Relaxed structures: Y2Ir6B

Biaxial strain was applied to Y2Ir6B in the (001) plane. Positive strain is tensile. Indices refer to the conventional cell of the ordered crystal (Fm-3m). The atoms and the rest of the lattice relaxed, so that the only stress is the imposed one.

Y2Ir6B (Fm-3m), relaxed in r2SCAN+SOC:
{"group": "Fm-3m", "cell": {"a": 8.203}, "sites": [["B", "4a", 0, 0, 0], ["Ir", "24e", 0, 0, 0.2586], ["Y", "8c", 0.25, 0.25, 0.25]]}

Y2Ir6B (Fm-3m), -2% biaxial strain in the (001) plane, relaxed in r2SCAN:
{"group": "I4/mmm", "cell": {"a": 5.684, "c": 8.347}, "sites": [["B", "2a", 0, 0, 0], ["Ir", "4e", 0, 0, 0.2568], ["Ir", "8h", 0.2403, 0.2403, 0.5], ["Y", "4d", 0, 0.5, 0.25]]}

Y2Ir6B (Fm-3m), -2% biaxial strain in the (001) plane, relaxed in PBEsol:
{"group": "I4/mmm", "cell": {"a": 5.649, "c": 8.295}, "sites": [["B", "2a", 0, 0, 0], ["Ir", "4e", 0, 0, 0.2571], ["Ir", "8h", 0.2399, 0.2399, 0.5], ["Y", "4d", 0, 0.5, 0.25]]}

Y2Ir6B (Fm-3m), -2% biaxial strain in the (001) plane, relaxed in HSE06:
{"group": "I4/mmm", "cell": {"a": 5.658, "c": 8.301}, "sites": [["B", "2a", 0, 0, 0], ["Ir", "4e", 0, 0, 0.2564], ["Ir", "8h", 0.2408, 0.2408, 0.5], ["Y", "4d", 0, 0.5, 0.25]]}

Y2Ir6B (Fm-3m), -1% biaxial strain in the (001) plane, relaxed in r2SCAN:
{"group": "I4/mmm", "cell": {"a": 5.742, "c": 8.274}, "sites": [["B", "2a", 0, 0, 0], ["Ir", "4e", 0, 0, 0.2577], ["Ir", "8h", 0.2408, 0.2408, 0.5], ["Y", "4d", 0, 0.5, 0.25]]}

Y2Ir6B (Fm-3m), -1% biaxial strain in the (001) plane, relaxed in PBEsol:
{"group": "I4/mmm", "cell": {"a": 5.707, "c": 8.223}, "sites": [["B", "2a", 0, 0, 0], ["Ir", "4e", 0, 0, 0.2581], ["Ir", "8h", 0.2404, 0.2404, 0.5], ["Y", "4d", 0, 0.5, 0.25]]}

Y2Ir6B (Fm-3m), -1% biaxial strain in the (001) plane, relaxed in HSE06:
{"group": "I4/mmm", "cell": {"a": 5.716, "c": 8.233}, "sites": [["B", "2a", 0, 0, 0], ["Ir", "4e", 0, 0, 0.2572], ["Ir", "8h", 0.2413, 0.2413, 0.5], ["Y", "4d", 0, 0.5, 0.25]]}

Y2Ir6B (Fm-3m), +1% biaxial strain in the (001) plane, relaxed in r2SCAN:
{"group": "I4/mmm", "cell": {"a": 5.858, "c": 8.132}, "sites": [["B", "2a", 0, 0, 0], ["Ir", "4e", 0, 0, 0.2597], ["Ir", "8h", 0.242, 0.242, 0.5], ["Y", "4d", 0, 0.5, 0.25]]}

Y2Ir6B (Fm-3m), +1% biaxial strain in the (001) plane, relaxed in PBEsol:
{"group": "I4/mmm", "cell": {"a": 5.822, "c": 8.082}, "sites": [["B", "2a", 0, 0, 0], ["Ir", "4e", 0, 0, 0.2601], ["Ir", "8h", 0.2415, 0.2415, 0.5], ["Y", "4d", 0, 0.5, 0.25]]}

Y2Ir6B (Fm-3m), +1% biaxial strain in the (001) plane, relaxed in HSE06:
{"group": "I4/mmm", "cell": {"a": 5.831, "c": 8.099}, "sites": [["B", "2a", 0, 0, 0], ["Ir", "4e", 0, 0, 0.2591], ["Ir", "8h", 0.2425, 0.2425, 0.5], ["Y", "4d", 0, 0.5, 0.25]]}

Y2Ir6B (Fm-3m), +2% biaxial strain in the (001) plane, relaxed in r2SCAN:
{"group": "I4/mmm", "cell": {"a": 5.916, "c": 8.061}, "sites": [["B", "2a", 0, 0, 0], ["Ir", "4e", 0, 0, 0.2608], ["Ir", "8h", 0.2426, 0.2426, 0.5], ["Y", "4d", 0, 0.5, 0.25]]}

Y2Ir6B (Fm-3m), +2% biaxial strain in the (001) plane, relaxed in PBEsol:
{"group": "I4/mmm", "cell": {"a": 5.88, "c": 8.012}, "sites": [["B", "2a", 0, 0, 0], ["Ir", "4e", 0, 0, 0.2613], ["Ir", "8h", 0.2421, 0.2421, 0.5], ["Y", "4d", 0, 0.5, 0.25]]}

Y2Ir6B (Fm-3m), +2% biaxial strain in the (001) plane, relaxed in r2SCAN+SOC:
{"group": "I4/mmm", "cell": {"a": 5.917, "c": 8.061}, "sites": [["B", "2a", 0, 0, 0], ["Ir", "4e", 0, 0, 0.2608], ["Ir", "8h", 0.2426, 0.2426, 0.5], ["Y", "4d", 0, 0.5, 0.25]]}

Y2Ir6B (Fm-3m), +2% biaxial strain in the (001) plane, relaxed in HSE06:
{"group": "I4/mmm", "cell": {"a": 5.889, "c": 8.031}, "sites": [["B", "2a", 0, 0, 0], ["Ir", "4e", 0, 0, 0.2602], ["Ir", "8h", 0.2431, 0.2431, 0.5], ["Y", "4d", 0, 0.5, 0.25]]}

Y2Ir6B (Fm-3m), +2% biaxial strain in the (001) plane, other dimensions held, relaxed in r2SCAN:
{"group": "I4/mmm", "cell": {"a": 5.916, "c": 8.203}, "sites": [["B", "2a", 0, 0, 0], ["Ir", "4e", 0, 0, 0.2595], ["Ir", "8h", 0.2421, 0.2421, 0.5], ["Y", "4d", 0, 0.5, 0.25]]}

Y2Ir6B (Fm-3m), +2% biaxial strain in the (001) plane, other dimensions held, relaxed in PBEsol:
{"group": "I4/mmm", "cell": {"a": 5.88, "c": 8.152}, "sites": [["B", "2a", 0, 0, 0], ["Ir", "4e", 0, 0, 0.2601], ["Ir", "8h", 0.2416, 0.2416, 0.5], ["Y", "4d", 0, 0.5, 0.25]]}

Y2Ir6B (Fm-3m), +2% biaxial strain in the (001) plane, other dimensions held, relaxed in HSE06:
{"group": "I4/mmm", "cell": {"a": 5.889, "c": 8.165}, "sites": [["B", "2a", 0, 0, 0], ["Ir", "4e", 0, 0, 0.259], ["Ir", "8h", 0.2427, 0.2427, 0.5], ["Y", "4d", 0, 0.5, 0.25]]}
